Relaxed structures: P213 CoSi(111) on P63/mmc MoS2(0001)

1 cell of CoSi(111) on 4 of MoS2(0001), with [1-10] along [11-20]; the film is strained by +2.6% and +2.6% in the plane and −1.5% along its normal. The learned potential PET-MAD placed the film on the substrate, for up to three pairs of terminations. DFT then relaxed up to 6 Å on each side of the interface, with the rest of the substrate held and the rest of the film rigid, and the same atoms of each slab alone.

The interface (20 Co, 16 Mo, 32 S and 20 Si atoms), relaxed in r2SCAN+rVV10:
88
Lattice="6.3495 0 0 -3.1748 5.4989 0 0 0 50.4" pbc="T T F"
S 1.586 0.918 7.594
S 4.761 0.918 7.594
S -0.001 3.667 7.594
S 3.174 3.667 7.594
Mo -0.002 1.833 9.15
Mo 3.173 1.833 9.15
Mo -1.59 4.583 9.15
Mo 1.585 4.583 9.15
S 1.585 0.918 10.706
S 4.76 0.918 10.706
S -0.002 3.668 10.706
S 3.173 3.668 10.706
S 0 1.833 13.755
S 3.175 1.833 13.755
S -1.587 4.582 13.755
S 1.587 4.582 13.755
Mo 1.587 0.916 15.311
Mo 4.762 0.916 15.311
Mo 0 3.666 15.311
Mo 3.175 3.666 15.311
S 0 1.833 16.867
S 3.175 1.833 16.867
S -1.587 4.582 16.867
S 1.587 4.582 16.867
S 1.587 0.916 19.956
S 4.762 0.916 19.956
S 0 3.666 19.956
S 3.175 3.666 19.956
Mo 0 1.833 21.512
Mo 3.175 1.833 21.512
Mo -1.587 4.582 21.512
Mo 1.587 4.582 21.512
S 1.587 0.916 23.068
S 4.762 0.916 23.068
S 0 3.666 23.068
S 3.175 3.666 23.068
S 0.047 1.824 26.085
S 3.18 1.833 26.081
S -1.611 4.551 26.085
S 1.58 4.623 26.085
Mo 1.613 0.872 27.642
Mo 4.796 0.956 27.642
Mo 0.005 3.667 27.614
Mo 3.132 3.671 27.642
S 3.18 1.833 29.144
S 0.124 1.878 29.223
S -1.603 4.458 29.223
S 1.495 4.662 29.223
Co 0.645 2.215 31.342
Co -1.569 3.84 31.342
Co 0.946 4.943 31.342
Si 2.132 0.55 31.915
Si 4.818 1.565 31.915
Si 2.596 3.384 31.915
Co 0.007 0.001 32.696
Si 0.007 3.666 32.933
Co 3.885 0.381 33.707
Co 1.574 1.95 33.707
Co 4.089 3.167 33.707
Si -0.591 1.51 34.437
Si 2.174 4.225 34.438
Si -1.56 5.262 34.438
Co 0.008 3.666 35.175
Si 3.183 1.833 35.357
Co 4.753 0.147 36.187
Co 0.938 1.316 36.187
Co 3.858 4.035 36.187
Si -0.992 2.39 36.932
Si 1.613 3.437 36.931
Si -0.597 5.172 36.931
Co 3.183 1.833 37.626
Si 0.008 0.001 37.854
Co 0.688 2.209 38.653
Co -1.594 3.804 38.653
Co 0.928 4.984 38.653
Si 2.182 0.556 39.398
Si 4.79 1.605 39.399
Si 2.576 3.342 39.399
Co 0.01 0 40.126
Si 0.009 3.667 40.293
Co 3.914 0.458 41.157
Co 1.626 1.892 41.154
Co 4.011 3.156 41.156
Si -0.586 1.587 41.895
Si 2.109 4.194 41.898
Si -1.494 5.223 41.894
Co 0.01 3.666 42.416
Si 3.178 1.839 42.865

The strained slab of P213 CoSi(111) alone (20 Co and 20 Si atoms), relaxed in r2SCAN+rVV10:
40
Lattice="6.3495 0 0 -3.1748 5.4989 0 0 0 25.6" pbc="T T F"
Co 0.689 2.322 7.062
Co -1.488 3.749 7.061
Co 0.836 4.921 7.062
Si 2.12 0.573 7.464
Si 4.81 1.536 7.465
Si 2.631 3.385 7.463
Co -3.162 5.498 8.281
Si 0.012 3.664 8.648
Co 3.911 0.415 9.369
Co 1.598 1.912 9.369
Co 4.051 3.168 9.368
Si -0.575 1.503 10.082
Si 2.177 4.237 10.082
Si -1.566 5.253 10.082
Co 0.012 3.664 10.85
Si 3.187 1.832 11.017
Co 4.761 0.143 11.847
Co 0.938 1.313 11.846
Co 3.863 4.038 11.847
Si -0.988 2.389 12.592
Si 1.617 3.435 12.592
Si -0.592 5.17 12.591
Co 3.187 1.831 13.287
Si -3.163 5.498 13.514
Co 0.692 2.208 14.314
Co -1.59 3.803 14.314
Co 0.932 4.982 14.314
Si 2.186 0.554 15.059
Si 4.794 1.604 15.059
Si 2.58 3.34 15.059
Co -3.161 5.497 15.787
Si 0.013 3.666 15.953
Co 3.918 0.456 16.818
Co 1.63 1.891 16.815
Co 4.015 3.155 16.817
Si -0.582 1.586 17.556
Si 2.113 4.192 17.559
Si -1.49 5.222 17.555
Co 0.014 3.665 18.077
Si 3.182 1.838 18.525

The interface (20 Co, 16 Mo, 32 S and 20 Si atoms), relaxed in r2SCAN+rVV10:
88
Lattice="6.3495 0 0 -3.1748 5.4989 0 0 0 50.4" pbc="T T F"
S 1.586 0.918 7.68
S 4.761 0.918 7.68
S -0.001 3.667 7.68
S 3.174 3.667 7.68
Mo -0.002 1.833 9.236
Mo 3.173 1.833 9.236
Mo -1.59 4.583 9.236
Mo 1.585 4.583 9.236
S 1.585 0.918 10.791
S 4.76 0.918 10.791
S -0.002 3.668 10.791
S 3.173 3.668 10.791
S 0 1.833 13.841
S 3.175 1.833 13.841
S -1.587 4.582 13.841
S 1.587 4.582 13.841
Mo 1.587 0.916 15.397
Mo 4.762 0.916 15.397
Mo 0 3.666 15.397
Mo 3.175 3.666 15.397
S 0 1.833 16.952
S 3.175 1.833 16.952
S -1.587 4.582 16.952
S 1.587 4.582 16.952
S 1.587 0.916 20.042
S 4.762 0.916 20.042
S 0 3.666 20.042
S 3.175 3.666 20.042
Mo 0 1.833 21.598
Mo 3.175 1.833 21.598
Mo -1.587 4.582 21.598
Mo 1.587 4.582 21.598
S 1.587 0.916 23.154
S 4.762 0.916 23.154
S 0 3.666 23.154
S 3.175 3.666 23.154
S 0 1.83 26.238
S 3.126 1.842 26.201
S -1.573 4.53 26.201
S 1.624 4.615 26.197
Mo 1.634 0.83 27.762
Mo 4.667 0.91 27.761
Mo 0.052 3.747 27.761
Mo 3.174 3.663 27.784
S -0.001 1.83 29.092
S 3.031 1.878 29.425
S -1.556 4.428 29.424
S 1.703 4.682 29.428
Si 0.001 1.827 31.19
Co 2.335 2.249 31.572
Co -1.53 3.639 31.573
Co 2.374 5.097 31.574
Si 1.547 0.248 32.352
Si 4.21 1.281 32.351
Si 0.598 3.956 32.351
Si 3.177 3.662 33.221
Co 0.002 1.828 33.332
Co 2.511 1.458 34.096
Co -0.93 4.187 34.096
Co 1.601 5.342 34.097
Si 0.632 0.291 34.889
Si 4.705 2.053 34.889
Si 1.019 3.143 34.889
Co 3.177 3.662 35.518
Si 0.002 5.495 35.765
Co 5.439 0.5 36.6
Co 1.61 1.702 36.599
Co -0.693 3.285 36.599
Si 3.781 2.158 37.346
Si 1.571 3.891 37.345
Si -2.172 4.936 37.346
Co 0.003 5.495 38.023
Si 0.001 1.829 38.272
Co 2.254 2.346 39.054
Co -1.573 3.52 39.054
Co 2.499 5.117 39.054
Si 1.586 0.22 39.838
Si 4.165 1.261 39.839
Si 0.601 4.007 39.839
Co 0.003 1.828 40.521
Si 3.175 3.663 40.704
Co 2.447 1.435 41.528
Co -0.883 4.145 41.528
Co 1.612 5.409 41.529
Si 0.655 0.231 42.295
Si 4.636 2.065 42.292
Si 1.06 3.196 42.29
Co 3.176 3.663 42.819

The strained slab of P213 CoSi(111) alone (20 Co and 20 Si atoms), relaxed in r2SCAN+rVV10:
40
Lattice="6.3495 0 0 -3.1748 5.4989 0 0 0 25.6" pbc="T T F"
Si 0.002 1.825 6.82
Co 2.235 2.364 7.663
Co -1.581 3.49 7.664
Co 2.525 5.121 7.666
Si 1.571 0.241 8.164
Si 4.193 1.258 8.164
Si 0.589 3.977 8.163
Co 0 1.825 9.086
Si 3.176 3.658 9.248
Co 2.473 1.431 10.028
Co -0.892 4.162 10.028
Co 1.599 5.382 10.029
Si 0.611 0.306 10.773
Si 4.731 2.057 10.773
Si 1.012 3.112 10.773
Co 3.176 3.658 11.476
Si 0.001 5.491 11.68
Co 5.438 0.496 12.518
Co 1.609 1.698 12.518
Co -0.694 3.281 12.518
Si 3.781 2.154 13.265
Si 1.57 3.887 13.264
Si -2.172 4.933 13.264
Co 0.002 5.492 13.942
Si 0.001 1.825 14.19
Co 2.253 2.342 14.973
Co -1.573 3.516 14.973
Co 2.498 5.114 14.973
Si 1.585 0.217 15.757
Si 4.165 1.258 15.757
Si 0.601 4.003 15.758
Co 0.003 1.824 16.44
Si 3.175 3.659 16.622
Co 2.446 1.432 17.447
Co -0.883 4.141 17.446
Co 1.611 5.405 17.448
Si 0.655 0.227 18.213
Si 4.635 2.061 18.21
Si 1.06 3.192 18.208
Co 3.175 3.659 18.738
